Relaxed structures: Ti6Sn2O

In Ti6Sn2O, every Ti atom was replaced by V, Zr or Mo. Each began in the structure of Ti6Sn2O, and the atoms and the lattice relaxed within its symmetry.

V6Sn2O (P-3m1), relaxed in PBEsol:
{"group": "P-3m1", "cell": {"a": 5.669, "c": 4.429}, "sites": [["O", "1a", 0, 0, 0], ["Sn", "2d", "1/3", "2/3", 0.7661], ["V", "6i", 0.1595, 0.319, 0.2698]]}

Zr6Sn2O (P-3m1), relaxed in PBEsol:
{"group": "P-3m1", "cell": {"a": 6.297, "c": 5.084}, "sites": [["O", "1a", 0, 0, 0], ["Sn", "2d", "1/3", "2/3", 0.7512], ["Zr", "6i", 0.167, 0.3341, 0.2573]]}

Mo6Sn2O (P-3m1), relaxed in PBEsol:
{"group": "P-3m1", "cell": {"a": 5.703, "c": 4.854}, "sites": [["Mo", "6i", 0.1749, 0.3498, 0.2601], ["O", "1a", 0, 0, 0], ["Sn", "2d", "1/3", "2/3", 0.7531]]}

V6Sn2O (P-3m1), held on the lattice of Ti6Sn2O, relaxed in r2SCAN:
{"group": "P-3m1", "cell": {"a": 5.914, "c": 4.765}, "sites": [["O", "1a", 0, 0, 0], ["Sn", "2d", "1/3", "2/3", 0.7653], ["V", "6i", 0.1543, 0.3085, 0.2803]]}

V6Sn2O (P-3m1), held on the lattice of Ti6Sn2O, relaxed in PBEsol:
{"group": "P-3m1", "cell": {"a": 5.87, "c": 4.719}, "sites": [["O", "1a", 0, 0, 0], ["Sn", "2d", "1/3", "2/3", 0.7608], ["V", "6i", 0.1545, 0.3091, 0.2725]]}
